Relaxed surfaces of Ti6IrAu (Pm-3)

Miller indices refer to the conventional cell with roughly a = 5.1 Å. A slab's termination, or an adsorbate's site, needn't be the most stable one. Unless it was free, the lattice is the bulk crystal's, which may come from another functional.

A (100) slab (3 Au, 3 Ir and 18 Ti atoms, net moment 2.7 μB), relaxed in r2SCAN with the first 8 atoms held:
24
Lattice="5.0495 0 0 0 5.0534 0 0 0 28.5616" pbc="T T F"
Ti 2.525 0 12.396
Ir 0 0 13.642
Ti 1.246 2.527 13.642
Ti 3.803 2.527 13.642
Ti 2.525 0 14.887
Ti 0 1.246 16.165
Au 2.525 2.527 16.165
Ti 0 3.808 16.165
Ti 2.525 0 7.368
Ir 0 0 8.648
Ti 1.246 2.527 8.641
Ti 3.803 2.527 8.641
Ti 2.525 0 9.758
Ti 0 1.239 11.136
Au 2.525 2.527 11.121
Ti 0 3.815 11.136
Ti 2.525 0 17.477
Ti 1.242 2.527 18.645
Ti 3.808 2.527 18.645
Ir 0 0 18.716
Ti 2.525 0 20.064
Ti 0 1.306 21.06
Au 2.525 2.527 21.127
Ti 0 3.747 21.06

A (100) slab (6 Au, 6 Ir and 36 Ti atoms, net moment 7.2 μB), relaxed in r2SCAN:
48
Lattice="5.0495 0 0 0 10.1067 0 0 0 29.8392" pbc="T T F"
Au 2.525 7.58 7.52
Ti 0 6.32 7.651
Ti 0 8.84 7.651
Ti 2.525 0.021 8.694
Ti 2.525 5.032 8.694
Ir 0 0.008 9.839
Ir 0 5.046 9.839
Ti 1.228 2.527 9.896
Ti 3.822 2.527 9.896
Ti 1.241 7.58 9.975
Ti 3.808 7.58 9.975
Ti 2.525 0.011 11.092
Ti 2.525 5.042 11.092
Ti 0 1.252 12.374
Au 2.525 2.527 12.384
Ti 0 3.801 12.374
Au 2.525 7.58 12.438
Ti 0 6.297 12.469
Ti 0 8.863 12.469
Ti 2.525 5.058 13.686
Ti 2.525 10.102 13.686
Ir 0 0 14.92
Ti 1.245 2.527 14.877
Ti 3.804 2.527 14.877
Ir 0 5.053 14.92
Ti 1.245 7.58 14.962
Ti 3.804 7.58 14.962
Ti 2.525 0.005 16.153
Ti 2.525 5.049 16.153
Ti 0 1.244 17.37
Au 2.525 2.527 17.401
Ti 0 3.809 17.37
Ti 0 6.306 17.465
Au 2.525 7.58 17.456
Ti 0 8.854 17.465
Ti 2.525 5.064 18.747
Ti 2.525 10.096 18.747
Ti 1.241 2.527 19.865
Ti 3.808 2.527 19.865
Ti 1.228 7.58 19.943
Ti 3.822 7.58 19.943
Ir 0 5.061 20
Ir 0 10.099 20
Ti 2.525 5.075 21.145
Ti 2.525 10.085 21.145
Ti 0 1.266 22.188
Ti 0 3.787 22.188
Au 2.525 2.527 22.319

A (111) slab (8 Au, 8 Ir and 48 Ti atoms, net moment 1.3 μB), relaxed in r2SCAN:
64
Lattice="7.1438 0 0 0.0054 12.3652 0 0 0 26.3619" pbc="T T F"
Au 0.035 0.009 7.565
Ti 5.888 2.482 8.093
Ti 1.898 3.653 8.12
Ti 6.467 5.917 8.135
Ti 2.201 8.856 8.149
Ti 5.693 10.033 8.089
Ti 2.812 12.312 8.088
Ir 7.09 8.196 9.021
Ir 3.587 2.1 9.059
Ti 4.483 4.71 9.496
Ti 1.815 6.079 9.511
Ti 4.35 7.736 9.458
Ti 0.771 1.606 9.645
Ti 0.972 10.91 9.644
Ti 5.341 12.253 9.611
Au 7.113 4.122 10.216
Au 3.568 10.299 10.171
Ti 5.349 2.033 11.043
Ti 2.662 3.657 11.026
Ti 6.143 6.675 10.995
Ti 1.784 8.177 10.995
Ti 6.271 9.78 11.008
Ti 2.646 0.538 11.052
Ir 3.549 6.166 11.684
Ir 7.141 0.002 11.758
Ti 4.449 8.769 12.433
Ti 0.856 2.597 12.511
Ti 5.368 4.142 12.476
Ti 0.867 5.63 12.464
Ti 1.822 10.293 12.463
Ti 4.457 11.822 12.476
Au 3.565 2.069 13.205
Au 7.143 8.216 13.157
Ti 6.258 1.516 13.929
Ti 2.696 4.655 13.898
Ti 5.34 6.143 13.886
Ti 2.708 7.688 13.851
Ti 6.256 10.829 13.886
Ti 1.747 12.358 13.899
Ir 3.566 10.284 14.604
Ir 0.014 4.119 14.677
Ti 0.902 6.628 15.335
Ti 5.358 8.252 15.318
Ti 0.918 9.747 15.31
Ti 4.436 0.505 15.354
Ti 1.78 2.108 15.367
Ti 4.565 3.61 15.366
Au 3.594 6.163 16.146
Au 7.145 12.351 16.191
Ti 2.793 8.679 16.717
Ti 2.597 11.741 16.718
Ti 5.372 10.397 16.751
Ti 6.358 2.549 16.904
Ti 1.749 4.206 16.851
Ti 6.224 5.575 16.866
Ir 3.618 2.089 17.341
Ir 7.121 8.185 17.302
Ti 1.363 1.429 18.213
Ti 4.24 4.368 18.227
Ti 1.666 6.632 18.241
Ti 5.015 0.253 18.272
Ti 4.82 7.803 18.269
Ti 0.757 10.339 18.274
Au 3.529 10.276 18.796

A (110) slab (6 Au, 6 Ir and 36 Ti atoms, net moment 2.8 μB), relaxed in r2SCAN:
48
Lattice="7.1416 0 0 0 10.099 0 0 0 25.4124" pbc="T T F"
Ti 5.039 6.167 7.746
Ti 5.039 8.981 7.746
Ti 2.611 7.574 8.327
Ti 1.093 0.015 8.356
Ti 2.782 2.525 8.35
Ti 1.093 5.034 8.356
Au 7.069 7.574 9.004
Au 0.124 2.525 9.137
Ir 3.476 0.031 9.215
Ir 3.476 5.018 9.215
Ti 4.506 2.525 9.934
Ti 6.288 0.022 10.041
Ti 6.288 5.028 10.041
Ti 4.359 7.574 10.107
Ti 1.83 1.26 10.931
Ti 1.83 3.79 10.931
Ti 1.696 6.287 10.975
Ti 1.696 8.861 10.975
Ti 4.488 0.028 11.811
Ti 6.276 2.525 11.805
Ti 4.488 5.022 11.811
Ti 6.229 7.574 11.839
Ir 7.132 0 12.706
Au 3.608 2.525 12.69
Ir 7.132 5.05 12.706
Au 3.514 7.574 12.723
Ti 0.893 2.525 13.573
Ti 2.634 5.077 13.602
Ti 0.845 7.574 13.608
Ti 2.634 10.071 13.602
Ti 5.426 1.238 14.437
Ti 5.426 3.812 14.437
Ti 5.292 6.309 14.481
Ti 5.292 8.839 14.481
Ti 2.763 2.525 15.305
Ti 0.834 5.071 15.372
Ti 0.834 10.077 15.372
Ti 2.616 7.574 15.479
Ir 3.646 5.081 16.197
Ir 3.646 10.068 16.197
Au 6.998 7.574 16.276
Au 0.053 2.525 16.408
Ti 4.511 2.525 17.085
Ti 6.029 5.065 17.057
Ti 4.34 7.574 17.062
Ti 6.029 10.084 17.057
Ti 2.083 1.118 17.666
Ti 2.083 3.932 17.666

A (211) slab (5 Au, 5 Ir and 30 Ti atoms, net moment 0.6 μB), relaxed in r2SCAN:
40
Lattice="7.1438 0 0 0.0054 8.7464 0 0 0 23.987" pbc="T T F"
Ti 1.304 2.415 7.402
Ti 5.523 6.597 7.437
Ti 5.236 3.524 7.779
Ti 2.069 7.76 7.796
Au 3.725 1.25 7.965
Ir 3.337 5.578 8.102
Ti 0.656 5.168 8.384
Ti 6.45 0.923 8.515
Ti 2.642 3.571 9.457
Ti 4.488 7.996 9.609
Ti 1.812 0.616 9.905
Ir 0.029 2.948 9.911
Ti 5.361 4.975 9.927
Au 7.109 7.291 9.86
Ti 2.687 6.528 10.437
Ti 4.519 2.164 10.511
Ti 6.26 0.765 11.527
Ti 0.866 5.078 11.478
Ti 1.744 2.19 11.939
Au 3.572 4.367 11.994
Ti 5.4 6.545 12.048
Ir 3.575 8.741 11.994
Ti 6.278 3.656 12.509
Ti 0.884 7.97 12.46
Ti 2.625 6.57 13.476
Ti 4.457 2.207 13.55
Au 0.035 1.444 14.127
Ti 1.783 3.76 14.06
Ir 7.115 5.786 14.076
Ti 5.332 8.119 14.082
Ti 2.656 0.738 14.378
Ti 4.502 5.163 14.53
Ti 0.694 7.812 15.472
Ti 6.488 3.567 15.603
Ir 3.807 3.157 15.885
Au 3.419 7.485 16.022
Ti 5.075 0.975 16.191
Ti 1.908 5.211 16.208
Ti 1.621 2.138 16.55
Ti 5.84 6.32 16.585

A (321) slab (8 Au, 8 Ir and 48 Ti atoms, net moment 6.6 μB), relaxed in r2SCAN:
64
Lattice="8.7464 0 0 2.9108 10.9112 0 0 0 24.8112" pbc="T T F"
Ti 3.533 1.743 7.448
Ti 8.091 9.929 7.576
Ti 1.033 0.202 7.781
Au 1.297 3.035 7.803
Ti 2.309 5.55 7.845
Ti 7.825 4.718 7.889
Ir 5.664 3.286 8.086
Ti 6.475 7.812 8.107
Ti 3.485 8.307 8.643
Ti 5.123 5.756 8.857
Ti 9.406 7.307 8.938
Ti 7.958 1.86 9.029
Au 10.258 10.127 8.984
Ir 5.853 10.152 9.028
Ti 5.009 1.015 9.391
Ti 3.653 3.746 9.578
Ti 9.363 4.513 10.029
Ti 2.127 1.753 10.106
Ir 2.871 6.229 10.309
Ti 6.567 3.499 10.417
Au 7.275 6.273 10.372
Ti 8.048 8.973 10.375
Ti 5.057 8.062 10.67
Ti 3.665 10.73 10.69
Ti 10.916 8.736 11.34
Ti 6.553 0.568 11.428
Ir 8.723 2.353 11.742
Ti 6.573 10.525 11.728
Au 4.357 2.337 11.8
Ti 5.114 5.099 11.866
Ti 2.112 4.092 12.096
Ti 9.479 6.829 12.054
Ti 6.614 7.608 12.715
Ti 7.993 4.872 12.757
Ti 3.612 6.601 12.946
Au 4.369 9.364 13.011
Ti 2.153 1.175 13.083
Ir 8.75 9.347 13.069
Ti 8.009 0.221 13.383
Ti 6.556 2.964 13.471
Ti 5.061 0.971 14.122
Ti 3.669 3.639 14.142
Ti 9.424 2.727 14.436
Au 1.451 5.427 14.439
Ti 10.906 8.201 14.394
Ir 5.855 5.471 14.502
Ti 6.599 9.947 14.705
Ti 8.11 7.187 14.782
Ti 5.073 7.955 15.233
Ti 3.717 10.685 15.42
Ir 2.873 1.548 15.783
Au 7.214 1.573 15.827
Ti 9.515 9.84 15.783
Ti 8.066 4.394 15.873
Ti 3.603 5.944 15.954
Ti 5.241 3.393 16.168
Ti 2.251 3.888 16.705
Ir 3.062 8.415 16.725
Ti 9.647 6.982 16.922
Ti 4.782 0.588 17.03
Ti 6.417 6.151 16.966
Au 7.429 8.665 17.008
Ti 0.635 1.771 17.235
Ti 5.193 9.957 17.363
